Relaxed structures: amorphous SiO2/HfO2 with an oxide layer of 50% Mo and 50% V

Each slab has the added oxide between SiO2 below and HfO2 above. Learned potentials melted, quenched and relaxed it. DFT then relaxed only its middle, for up to 12 steps.

A slab (Hf24Mo4O118Si24V4), relaxed in r2SCAN:
174
Lattice="10.5 0 0 0 10.5 0 0 0 31" pbc="T T F"
O 3.506 0.895 5.462
O 6.03 0.002 5.589
O 0.724 1.404 5.612
O 8.492 1.073 5.69
O 3.828 8.836 5.901
Si 4.524 10.298 6.125
Si 2.151 1.126 6.345
Si 7.138 0.727 6.535
Si 9.848 1.529 6.469
O 7.426 4.479 6.518
O 1.508 7.546 6.462
O 4.62 3.964 6.574
O 1.972 4.996 6.671
O 9.909 5.659 6.752
O 9.697 3.078 6.876
Si 2.565 8.672 6.945
O 6.497 2.115 7.105
Si 0.924 6.165 7.136
O 1.912 10.171 7.067
O 2.488 2.455 7.241
Si 6.124 3.7 7.177
Si 3.104 3.962 7.241
Si 8.919 4.444 7.224
O 7.571 10.186 7.718
O 4.598 0.019 7.763
O 9.974 0.565 7.782
O 3.237 8.404 8.419
Si 8.942 10.105 8.601
O 6.092 4.233 8.72
O 3.309 4.565 8.706
O 0.801 6.593 8.705
O 8.658 4.427 8.842
O 9.435 8.549 8.835
Si 4.135 9.627 9.048
O 5.433 8.686 9.45
Si 7.373 3.922 9.703
Si 0.019 7.642 9.695
O 7.345 2.339 9.953
O 8.654 0.167 10.1
Si 3.717 4.908 10.209
O 4.435 6.346 10.353
O 3.804 10.481 10.366
O 0.77 8.861 10.508
Si 5.359 7.639 10.676
Si 7.611 1.092 10.931
O 10.114 6.587 10.888
O 4.479 3.631 10.955
O 6.846 7.143 11.027
O 7.462 4.631 11.129
O 6.274 0.266 11.269
O 2.465 4.798 11.309
Si 4.825 10.195 11.656
O 4.806 8.581 11.901
Si 7.255 5.945 12.027
Si 3.312 3.645 12.142
Si 0.567 9.358 12.054
O 8.149 1.677 12.362
O 2.498 2.289 12.437
O 1.893 10.168 12.434
Si 10.147 6.609 12.519
O 9.821 10.272 12.531
O 8.568 6.387 12.851
O 0.368 8 12.919
O 4.273 0.464 12.962
O 6.095 5.656 13.088
Si 2.711 0.854 13.152
O 3.985 4.152 13.495
V 9.229 1.088 13.631
O 0.306 5.59 13.641
O 10.449 2.076 13.678
O 7.579 8.852 13.688
Si 5.298 4.772 14.177
O 2.249 0.808 14.708
O 6.243 3.663 14.878
Si 10.084 5.65 15.104
O 8.901 4.563 15.199
Mo 8.011 8.316 15.229
O 9.872 10.063 15.159
O 8.389 1.638 15.265
O 4.752 5.874 15.262
O 9.502 7.184 15.329
V 1.049 10.465 15.691
O 3.588 3.058 15.807
O 6.752 7.293 15.8
Hf 7.712 3.402 16.159
O 1.693 9.177 16.312
O 0.51 5.37 16.445
O 7.666 9.752 16.351
V 5.354 6.132 16.889
Mo 9.021 0.406 17.033
O 0.322 0.944 16.999
O 6.561 5.037 17.178
Mo 3.657 3.431 17.437
O 3.924 5.244 17.578
O 8.25 1.85 17.757
O 9.056 4.114 17.935
O 5.158 2.629 18.034
O 5.189 7.487 17.965
O 2.074 2.869 18.072
V 10.247 5.29 18.051
O 9.461 6.733 18.351
O 1.877 7.369 18.441
O 9.168 9.823 18.388
O 0.546 4.773 19.552
O 0.854 9.715 19.65
O 7.144 6.725 19.756
O 7.058 9.232 19.821
O 3.57 1.395 19.897
O 7.02 1.429 19.877
O 0.079 1.889 19.897
O 7.012 3.921 19.888
O 3.662 3.952 19.895
Hf 5.502 7.986 19.915
Mo 1.815 8.193 19.91
O 3.6 8.928 19.941
Hf 8.662 2.626 20.026
Hf 8.724 7.934 20.003
Hf 1.937 2.678 20.146
Hf 5.339 2.58 20.181
O 0.15 7.457 20.54
O 2.241 6.598 21.104
O 5.195 6.437 21.195
Hf 7.086 5.328 21.27
Hf 3.594 0.008 21.392
Hf 7.094 0.067 21.376
Hf 0.156 0.243 21.361
Hf 3.626 5.217 21.419
Hf 0.156 5.594 21.41
O 8.781 6.477 21.546
O 8.827 1.263 21.566
O 9.02 4.003 21.593
O 5.329 1.184 21.689
O 1.865 1.283 21.68
O 8.932 9.252 21.668
O 5.376 3.941 21.849
O 1.796 4.044 21.788
O 5.39 9.166 21.787
O 1.877 9.254 21.883
O 0.138 5.114 23.465
O 3.623 5.115 23.466
O 7.128 5.114 23.462
O 0.137 10.365 23.469
O 3.632 10.363 23.473
O 7.136 10.364 23.475
O 0.138 2.588 23.668
O 3.635 2.587 23.666
O 7.139 2.589 23.663
O 0.132 7.839 23.661
O 3.631 7.838 23.667
O 7.133 7.838 23.658
Hf 5.385 3.704 23.947
Hf 1.886 3.705 23.954
Hf 8.889 3.702 23.95
Hf 1.881 8.956 23.954
Hf 5.383 8.955 23.957
Hf 8.883 8.956 23.953
Hf 7.13 6.368 25.046
Hf 0.138 1.116 25.057
Hf 3.637 1.118 25.057
Hf 7.138 1.121 25.057
Hf 0.131 6.37 25.051
Hf 3.629 6.366 25.051
O 1.882 5.076 25.428
O 5.378 5.075 25.416
O 8.882 5.077 25.417
O 1.884 10.325 25.429
O 5.386 10.325 25.43
O 8.891 10.325 25.427
O 1.888 2.267 25.484
O 5.389 2.268 25.477
O 8.887 2.268 25.484
O 1.878 7.518 25.481
O 5.383 7.515 25.479
O 8.879 7.517 25.478

A slab (Hf24Mo4O118Si24V4), relaxed in r2SCAN:
174
Lattice="10.5 0 0 0 10.5 0 0 0 30" pbc="T T F"
O 4.682 3.587 5.046
O 3.889 1.062 5.13
O 5.248 6.187 5.123
O 7.399 4.626 5.158
O 4.439 8.883 5.22
O 2.062 2.992 5.483
Si 5.783 4.693 5.541
O 0.279 1.008 5.562
O 9.86 3.636 5.734
Si 3.622 2.554 5.769
O 8.658 9.953 5.819
O 9.553 6.292 5.892
Si 5.192 7.603 5.918
Si 4.602 10.347 5.927
O 6.201 0.14 6.095
Si 0.587 2.57 6.054
Si 8.778 4.847 6.058
O 6.732 8.081 6.195
O 0.325 8.695 6.329
Si 10.162 10.208 6.36
Si 7.301 9.563 6.597
Si 10.303 7.266 6.983
O 5.727 4.439 7.134
O 4.367 7.405 7.288
O 3.867 2.398 7.388
O 4.069 10.345 7.472
O 8.222 4.952 7.605
O 1.017 6.368 7.599
O 0.714 2.523 7.67
O 10.142 0.188 7.914
O 9.318 7.638 8.227
O 7.586 9.566 8.2
Si 6.739 4.906 8.291
Si 4.22 1.172 8.414
Si 10.347 1.604 8.681
Si 4.479 6.776 8.762
O 3.242 5.718 8.912
O 5.98 6.191 8.903
O 8.943 2.35 8.986
Si 1.639 5.963 9.045
O 5.688 1.346 9.117
Si 8.501 8.648 9.188
O 6.86 3.904 9.52
O 3.207 0.977 9.662
O 0.957 4.657 9.765
O 4.294 7.884 9.912
O 1.342 7.219 10.038
O 0.599 1.404 10.067
Si 8.142 3.164 10.136
O 7.53 7.869 10.243
O 9.477 9.486 10.195
Si 6.15 1.18 10.687
O 9.075 4.279 10.857
O 6.512 10.142 10.942
O 7.442 2.066 11.105
Si 0.162 4.475 11.191
Si 3.476 0.753 11.257
Si 4.117 8.183 11.491
Si 6.965 8.712 11.523
O 4.853 1.544 11.604
O 3.646 9.704 11.642
Si 0.702 1.557 11.664
Si 1.316 7.191 11.666
Si 9.713 9.462 11.813
O 0.486 3.121 12.031
O 2.218 1.256 12.11
O 0.576 5.782 12.076
O 2.894 7.288 12.13
O 5.623 8.011 12.155
O 0.427 8.442 12.174
O 10.168 0.46 12.296
O 8.285 8.971 12.477
O 6.366 0.385 14.211
O 3.417 2.425 14.607
O 0.272 7.349 14.985
O 3.095 6.375 15.296
O 5.821 6.555 15.548
O 9.299 2.928 15.774
Mo 6.154 0.411 15.874
Mo 3.327 2.397 16.282
V 4.271 6.147 16.314
O 9.012 5.674 16.441
O 7.901 8.069 16.385
O 2.341 8.762 16.375
O 5.156 9.535 16.386
O 5.403 2.006 16.481
V 7.328 6.498 16.512
Mo 0.745 7.965 16.477
O 4.317 4.419 16.641
O 7.012 4.413 16.647
O 7.706 0.365 16.738
O 1.783 3.241 16.715
O 3.113 0.712 16.81
Mo 8.892 3.932 17.04
O 10.218 9.328 17.006
O 3.981 7.191 17.82
Hf 3.63 9.333 17.837
O 0.69 6.805 17.868
Hf 5.771 3.488 17.998
Hf 8.432 9.393 17.992
O 6.81 6.536 18.08
O 10.409 3.88 18.173
O 7.844 2.878 18.295
O 3.693 2.837 18.381
V 1.611 3.52 18.558
O 6.907 8.959 19.168
O 4.859 10.347 19.159
O 2.085 4.997 19.319
O 2.353 10.093 19.296
O 8.988 0.22 19.445
O 5.39 4.868 19.438
O 9.176 7.951 19.43
O 1.604 2.234 19.577
O 5.842 2.22 19.681
O 8.881 5.46 19.725
Hf 3.629 1.372 19.868
Hf 3.805 6.247 19.86
Hf 0.307 6.63 19.93
Hf 7.877 1.852 20.108
Hf 7.318 6.953 20.052
O 2.271 7.506 20.204
O 5.191 7.586 20.434
O 9.543 3.029 20.572
Hf 5.744 9.466 20.932
Hf 9.15 9.432 21.133
Hf 1.896 9.351 21.16
Hf 5.383 3.809 21.283
V 8.937 4.45 21.254
O 0.207 8.107 21.323
O 3.906 2.553 21.381
O 7.317 0.348 21.458
O 7.381 3.206 21.499
O 0.016 5.387 21.549
O 7.476 8.291 21.531
O 3.816 10.342 21.505
O 0.355 0.108 21.558
O 4.019 5.392 21.591
O 7.322 5.577 21.593
O 2.074 4.293 23.245
O 5.573 4.293 23.244
O 9.068 4.295 23.247
O 2.084 9.543 23.241
O 5.585 9.543 23.245
O 9.079 9.545 23.242
O 2.076 1.573 23.435
O 5.578 1.571 23.442
O 9.076 1.575 23.438
O 2.078 6.822 23.439
O 5.58 6.822 23.441
O 9.079 6.823 23.44
Hf 0.326 0.46 23.72
Hf 3.827 0.459 23.725
Hf 7.328 0.458 23.728
Hf 0.326 5.709 23.727
Hf 3.828 5.709 23.726
Hf 7.327 5.708 23.729
Hf 2.074 3.044 24.828
Hf 5.574 3.046 24.83
Hf 9.074 3.045 24.831
Hf 2.08 8.297 24.827
Hf 5.582 8.296 24.831
Hf 9.081 8.296 24.828
O 0.319 4.34 25.201
O 3.823 4.343 25.202
O 7.317 4.34 25.205
O 0.33 9.592 25.194
O 3.832 9.594 25.202
O 7.333 9.592 25.204
O 0.326 1.897 25.252
O 3.822 1.901 25.25
O 7.325 1.898 25.256
O 0.331 7.15 25.255
O 7.331 7.148 25.256
O 3.829 7.152 25.25

A slab (Hf24Mo4O118Si24V4), relaxed in r2SCAN:
174
Lattice="10.5 0 0 0 10.5 0 0 0 31" pbc="T T F"
O 6.951 3.549 5.485
O 6.337 0.711 5.554
O 8.089 6.135 5.81
O 4.456 2.57 5.855
O 9.718 8.455 5.867
Si 6.037 2.273 5.996
O 7.079 8.586 6.037
O 1.895 8.942 6.019
O 0.237 0.528 6.162
Si 8.378 7.651 6.402
O 2.039 2.406 6.492
Si 7.242 4.876 6.457
O 3.613 6.975 6.546
Si 0.393 9.435 6.46
O 4.548 9.423 6.526
Si 6.135 9.835 6.476
O 5.799 5.492 6.851
Si 3.227 8.515 6.874
O 9.952 2.892 6.983
Si 0.662 1.818 7.068
Si 3.451 2.865 7.111
O 3.433 4.455 7.393
Si 4.321 5.8 7.417
O 6.229 2.314 7.594
O 8.01 4.345 7.801
O 8.595 7.397 7.99
O 6.647 10.227 7.973
O 0.296 9.447 8.074
Si 8.977 3.139 8.265
O 2.76 8.645 8.448
O 3.767 2.085 8.528
Si 6.831 1.205 8.594
O 0.946 1.65 8.678
O 8.358 1.677 8.696
O 4.397 6.359 8.913
Si 1.286 8.733 9.135
O 0.512 7.299 9.312
Si 9.337 7.306 9.449
O 9.895 3.501 9.564
O 5.906 1.069 9.894
Si 4.528 1.924 9.944
Si 0.724 2.651 9.961
O 8.642 6.006 10.119
O 5.087 3.37 10.378
O 1.827 3.775 10.387
O 1.411 9.735 10.366
Si 4.381 6.47 10.511
O 8.98 8.41 10.618
O 5.993 6.574 10.809
Si 7.408 5.786 11.127
O 3.2 7.477 11.124
O 3.652 1.304 11.172
O 7.3 4.148 11.165
O 3.863 5.139 11.218
O 0.734 1.696 11.255
Si 0.958 0.146 11.622
Si 2.544 4.38 11.715
Si 5.896 3.629 11.777
O 0.563 7.772 12.054
Si 9.69 8.637 12.081
O 9.996 10.211 12.127
Si 2.036 7.168 12.296
O 1.738 5.573 12.456
O 5.56 2.298 12.646
Si 3.961 1.921 12.684
O 7.742 6.228 12.652
O 3.001 3.237 12.768
O 1.986 10.273 12.806
O 5.662 4.745 12.964
O 4.806 9.237 13.038
O 8.913 8.38 13.459
O 2.602 7.887 13.646
Mo 3.412 9.589 13.878
O 3.767 0.981 13.965
Mo 6.774 5.655 14.193
O 5.578 6.666 14.783
O 7.126 4.005 15.046
Si 8.898 7.953 15.005
O 8.223 6.461 15.107
O 10.404 7.748 15.668
O 3.659 9.426 15.72
O 8.054 8.96 15.93
O 8.478 1.754 15.965
O 0.117 0.064 16.057
Mo 7.219 3.002 16.627
O 0.087 5.069 16.759
V 9.7 0.961 16.965
O 5.938 1.981 16.985
O 5.94 4.576 17.235
V 10.437 6.83 17.181
O 0.19 2.297 17.537
O 5.817 9.798 17.468
Mo 4.091 9.424 17.55
O 6.254 7.206 17.932
Hf 7.598 8.753 17.86
V 0.553 3.959 18.014
O 9.013 7.293 18.011
O 3.564 7.793 17.967
O 8.154 3.478 18.061
O 1.164 7.204 18.134
O 3.11 0.24 18.151
O 2.184 4.024 18.237
O 8.845 10.481 18.246
V 5.901 5.659 18.476
O 10.273 4.623 19.409
O 4.45 5.542 19.402
O 7.034 5.316 19.805
O 4.422 9.253 19.785
O 7.205 9.24 19.881
O 1.79 2.061 20.047
O 4.279 2.104 20.012
Hf 3.055 7.43 20.033
O 7.047 2.097 20.101
O 9.544 2.06 20.076
O 1.85 9.101 20.083
Hf 3.044 3.759 20.24
Hf 3.132 0.38 20.348
Hf 8.277 0.456 20.302
Hf 8.404 3.71 20.276
O 2.104 5.653 20.251
O 9.985 7.254 21.202
O 4.579 7.286 21.371
Hf 5.83 9.045 21.429
O 9.858 0.043 21.452
Hf 0.48 2.044 21.535
Hf 5.638 2.138 21.54
Hf 0.533 5.606 21.517
O 4.591 4.013 21.604
Hf 5.861 5.672 21.58
Hf 0.53 8.888 21.583
O 4.621 0.301 21.758
O 9.807 3.936 21.758
O 7.121 0.312 21.988
O 1.858 0.384 22.008
O 1.865 3.735 21.955
O 7.128 3.879 21.971
O 6.995 7.338 22.028
O 1.926 7.364 22.035
O 0.707 2.085 23.642
O 5.956 2.085 23.649
O 0.707 5.586 23.643
O 5.956 5.585 23.649
O 0.708 9.084 23.644
O 5.957 9.084 23.648
O 3.234 2.08 23.844
O 8.482 2.08 23.844
O 3.234 5.58 23.842
O 8.483 5.581 23.843
O 3.235 9.08 23.84
O 8.485 9.079 23.844
Hf 2.122 0.33 24.128
Hf 7.372 0.329 24.133
Hf 2.122 3.83 24.127
Hf 7.37 3.83 24.133
Hf 2.122 7.33 24.126
Hf 7.371 7.33 24.133
Hf 4.707 2.079 25.233
Hf 9.959 2.079 25.228
Hf 4.706 5.579 25.233
Hf 9.958 5.58 25.229
Hf 4.707 9.079 25.232
Hf 9.959 9.078 25.23
O 0.754 0.334 25.6
O 6.003 0.332 25.605
O 0.754 3.831 25.599
O 6.003 3.832 25.607
O 0.755 7.333 25.601
O 6.002 7.333 25.607
O 3.562 0.33 25.655
O 8.814 0.329 25.656
O 3.562 3.831 25.655
O 8.814 3.83 25.655
O 3.561 7.33 25.654
O 8.813 7.329 25.657

A slab (Hf24Mo4O118Si24V4), relaxed in r2SCAN:
174
Lattice="10.5 0 0 0 10.5 0 0 0 31" pbc="T T F"
O 7.549 8.555 5.499
O 10.416 8.448 5.636
O 9.002 6.321 5.68
O 5.518 10.246 5.843
O 6.22 2.295 6.03
Si 8.935 7.883 6.04
O 3.552 1.296 6.14
O 8.865 1.651 6.223
O 2.024 6.709 6.293
O 2.268 9.375 6.252
O 0.997 1.225 6.369
O 0.493 4.634 6.439
Si 5.123 1.172 6.521
O 8.237 4.099 6.49
Si 1.264 8.144 6.539
Si 6.49 9.203 6.578
Si 7.66 2.62 6.742
Si 9.44 5.14 6.708
Si 2.34 0.419 6.774
Si 10.136 1.412 7.194
Si 1.809 5.321 7.159
O 5.609 8.139 7.433
O 3.163 4.462 7.461
O 8.773 8.165 7.648
O 7.305 10.165 7.626
O 9.89 0.076 8.072
O 0.75 8.021 8.088
O 5.156 1.197 8.158
O 10.246 2.674 8.222
O 9.471 5.821 8.186
O 7.465 2.416 8.346
O 2.434 0.303 8.384
Si 8.641 9.618 8.35
O 1.423 5.681 8.712
O 5.323 3.706 8.858
Si 4.047 4.688 8.853
O 4.529 6.225 8.864
Si 0.167 6.698 8.884
Si 5.025 7.752 8.909
Si 6.013 2.256 9.055
O 3.753 8.69 9.325
Si 2.84 9.996 9.713
Si 10.11 2.83 9.841
O 8.395 9.362 9.931
O 6.267 7.748 9.961
O 3.326 4.297 10.215
O 1.096 3.056 10.404
O 10.431 6.927 10.446
O 9.473 1.471 10.479
O 9.246 4.065 10.485
O 3.568 0.628 10.625
O 6.222 1.923 10.598
O 1.527 9.514 10.561
Si 7.162 8.78 10.801
Si 2.209 3.857 11.254
O 6.116 9.903 11.256
Si 6.245 0.9 11.845
O 1.647 5.287 11.888
Si 0.487 6.465 11.91
Si 9.307 1.26 12.088
Si 9.073 4.181 12.12
Si 1.123 9.585 12.147
Si 3.365 1.133 12.166
O 7.82 8.147 12.175
O 2.779 2.669 12.254
O 4.866 4.954 12.433
O 7.743 0.965 12.512
O 7.49 4.229 12.461
O 10.263 10.476 12.462
O 9.753 5.605 12.61
O 0.901 7.955 12.577
O 4.912 1.162 12.749
O 9.674 2.751 12.709
O 2.362 10.48 12.801
V 6.08 4.706 13.404
Mo 7.26 8.001 13.951
O 6.552 6.351 14.059
O 6.019 9.092 14.202
O 5.574 3.625 14.648
O 8.456 8.258 15.22
O 8.677 3.993 15.26
O 1.335 10.166 15.423
O 3.188 3.074 15.94
O 1.277 5.044 15.961
O 3.886 5.593 16.009
O 0.515 2.245 16.087
V 4.761 4.2 16.245
O 6.456 5.205 16.445
V 1.65 3.481 16.458
V 0.664 0.468 16.612
Mo 8.117 4.695 16.702
Hf 2.279 6.831 16.675
O 3.799 8.172 16.706
O 9.641 10.246 17.001
O 9.005 6.204 17.055
O 0.625 7.859 17.077
Hf 9.248 8.263 17.263
O 5.242 10.361 17.486
O 4.971 3.757 17.796
O 6.523 7.802 17.768
O 1.731 0.481 17.996
O 7.949 3.461 18.035
Mo 4.967 8.785 17.972
O 1.705 3.614 18.244
O 2.519 6.326 18.45
O 8.823 8.331 19.232
O 3.525 8.675 19.326
Hf 6.77 3.839 19.674
O 8.15 5.547 19.715
O 5.644 5.621 19.714
O 0.253 2.082 19.815
O 5.86 2.097 19.781
O 0.389 5.347 19.756
O 5.917 8.964 19.818
Hf 7.079 7.269 19.908
O 0.849 9.037 19.942
Hf 1.639 0.448 19.996
Mo 1.413 3.741 20.047
Hf 1.836 7.243 20.063
O 2.714 2.441 20.453
O 2.69 4.912 20.689
O 8.53 0.133 21.033
O 3.306 0.156 21.032
O 8.273 3.482 21.098
Hf 9.622 8.966 21.147
Hf 4.64 1.812 21.234
Hf 9.457 5.51 21.233
Hf 4.523 9.022 21.223
Hf 9.409 1.826 21.345
Hf 4.483 5.623 21.335
O 3.235 7.321 21.456
O 8.403 7.33 21.514
O 0.479 0.306 21.749
O 0.374 3.741 21.716
O 5.427 3.789 21.703
O 0.424 7.105 21.661
O 5.767 7.228 21.735
O 5.661 0.199 21.849
O 4.501 1.979 23.401
O 9.753 1.983 23.392
O 4.502 5.476 23.401
O 9.753 5.475 23.391
O 4.506 8.976 23.399
O 9.756 8.975 23.391
O 1.781 1.971 23.593
O 7.028 1.975 23.596
O 1.781 5.471 23.595
O 7.03 5.474 23.597
O 1.783 8.972 23.59
O 7.03 8.974 23.592
Hf 0.671 0.22 23.875
Hf 5.918 0.224 23.885
Hf 0.667 3.721 23.878
Hf 5.916 3.725 23.887
Hf 0.67 7.22 23.876
Hf 5.919 7.225 23.885
Hf 3.251 1.97 24.985
Hf 8.505 1.974 24.979
Hf 3.253 5.47 24.985
Hf 8.507 5.472 24.98
Hf 3.253 8.97 24.983
Hf 8.507 8.973 24.977
O 9.8 0.226 25.345
O 9.801 7.223 25.348
O 2.106 0.219 25.407
O 4.549 0.224 25.357
O 7.361 0.223 25.406
O 2.105 3.719 25.408
O 4.546 3.725 25.36
O 7.359 3.724 25.41
O 9.799 3.726 25.352
O 2.106 7.222 25.407
O 4.548 7.223 25.356
O 7.36 7.225 25.407

A slab (Hf24Mo4O118Si24V4), relaxed in r2SCAN:
174
Lattice="10.5 0 0 0 10.5 0 0 0 30" pbc="T T F"
O 5.884 4.93 5.108
O 6.747 2.186 5.194
O 7.482 9.965 5.26
O 4.007 6.961 5.393
O 6.456 7.503 5.406
O 4.28 2.982 5.557
O 2.08 8.963 5.601
O 2.395 1.121 5.676
O 1.597 6.34 5.73
Si 5.82 3.424 5.764
O 1.711 3.65 5.76
Si 5.43 6.338 5.836
Si 7.099 0.85 6.061
Si 2.645 7.499 6.082
O 8.898 7.745 6.119
Si 7.484 8.54 6.072
Si 2.865 2.581 6.197
O 9.919 5.189 6.18
Si 1.023 4.974 6.371
Si 1.762 10.338 6.431
O 0.201 0.15 6.76
O 5.765 0.5 6.96
Si 9.241 6.435 7.009
O 8.332 1.097 7.081
O 6.34 3.605 7.305
O 5.428 6.012 7.451
O 7.07 8.876 7.62
O 7.943 5.783 7.7
O 2.886 7.628 7.687
O 3.097 2.569 7.797
Si 9.657 0.679 7.891
O 2.472 10.2 7.875
O 1.308 4.886 7.973
Si 6.574 5.019 8.088
O 10.321 6.966 8.13
Si 6.027 9.979 8.211
Si 3.154 8.936 8.609
O 10.076 2.051 8.685
O 4.735 9.194 8.739
Si 2.295 3.692 8.79
O 9.262 10.029 8.923
O 6.502 0.313 9.5
O 3.487 4.378 9.668
O 6.583 5.128 9.698
Si 10.451 6.873 9.792
O 1.51 2.871 9.993
O 2.725 9.005 10.136
Si 0.098 2.069 10.192
O 1.46 6.686 10.378
O 9.645 5.601 10.456
O 9.911 8.23 10.487
Si 9.461 9.794 10.527
O 0.016 0.568 10.814
O 9.55 2.966 10.997
Si 6.483 10.42 11.075
Si 3.773 4.248 11.273
Si 6.58 5.408 11.292
O 8.007 9.857 11.303
O 5.19 9.461 11.425
Si 3.563 9.171 11.533
Si 9.36 4.447 11.572
O 4.101 2.729 11.734
O 5.106 5.019 11.736
O 6.298 1.262 11.947
Si 2.123 6.615 11.867
O 7.79 4.571 11.963
O 2.608 5.083 12.038
O 3.365 7.637 12.117
O 6.708 6.841 12.152
O 2.752 10.279 12.335
O 10.315 9.446 12.655
Si 5.157 2.03 12.787
O 10.308 4.443 12.897
O 1.013 6.978 13.042
O 2.291 3.056 13.651
O 5.957 3.115 13.714
O 4.371 1.145 13.842
Mo 0.449 8.537 13.917
Hf 2.439 0.96 13.98
O 0.208 1.796 14.048
V 0.698 3.366 14.025
Mo 6.833 6.769 14.042
O 8.471 6.527 14.324
O 1.741 9.492 14.552
O 6.361 8.246 14.859
O 5.982 5.469 14.996
O 9.601 8.759 15.115
V 5.994 3.636 15.375
O 0.733 4.113 15.631
O 2.235 7.153 15.843
O 2.333 1.145 15.932
O 7.393 3.145 16.094
O 5.137 0.196 16.335
O 4.808 3.047 16.343
O 8.478 0.803 16.451
V 9.151 9.779 16.558
Hf 5.89 9.066 16.958
O 7.926 8.804 17.165
O 8.945 4.571 17.284
Mo 0.15 4.498 17.363
Mo 2.821 6.949 17.437
O 4.509 7.646 17.351
O 0.108 9.938 17.385
O 0.561 6.162 17.456
O 10.408 2.428 17.592
Hf 1.442 1.044 17.654
Hf 4.657 1.349 17.899
Hf 8.319 2.417 17.928
O 3.004 5.262 17.964
O 3.093 0.028 18.446
O 2.894 2.502 18.422
O 6.414 2.224 18.597
O 5.93 10.016 18.663
O 1.997 7.846 18.766
O 7.996 7.38 19.147
O 0.752 4.18 19.221
O 8.519 0.833 19.355
O 8.454 3.811 19.594
O 0.905 0.683 19.684
Hf 2.888 4.034 19.811
O 4.812 4.326 19.92
O 4.702 1.107 20.183
Hf 6.604 0.486 20.299
Hf 2.822 0.539 20.415
Hf 6.611 4.053 20.556
Hf 1.158 7.522 20.599
V 8.481 7.506 20.622
O 9.993 8.748 20.584
O 9.944 6.287 20.695
Hf 9.848 0.408 20.794
Hf 10.07 4.136 20.839
O 2.143 5.72 20.987
O 2.435 2.465 21.097
O 7.473 5.856 21.126
O 2.287 9.21 21.126
O 7.596 9.286 21.079
O 7.12 2.252 21.206
O 9.882 2.291 21.349
O 0.872 0.549 22.728
O 6.123 0.546 22.73
O 0.868 4.036 22.738
O 6.119 4.036 22.732
O 0.87 7.535 22.727
O 6.121 7.536 22.725
O 3.396 0.539 22.919
O 8.646 0.543 22.926
O 3.393 4.035 22.932
O 8.644 4.04 22.935
O 3.392 7.533 22.916
O 8.643 7.541 22.923
Hf 2.276 2.286 23.218
Hf 7.528 2.29 23.22
Hf 2.276 5.784 23.217
Hf 7.528 5.789 23.214
Hf 2.28 9.287 23.205
Hf 7.531 9.291 23.213
Hf 4.862 0.536 24.309
Hf 10.116 0.54 24.313
Hf 4.863 4.034 24.315
Hf 10.112 4.039 24.321
Hf 4.861 7.534 24.304
Hf 10.112 7.539 24.31
O 0.904 2.286 24.692
O 3.713 2.282 24.744
O 6.152 2.288 24.689
O 8.964 2.289 24.748
O 0.902 5.791 24.689
O 3.714 5.789 24.741
O 6.152 5.788 24.681
O 8.962 5.794 24.743
O 0.904 9.291 24.672
O 3.713 9.284 24.73
O 6.152 9.287 24.677
O 8.965 9.29 24.741
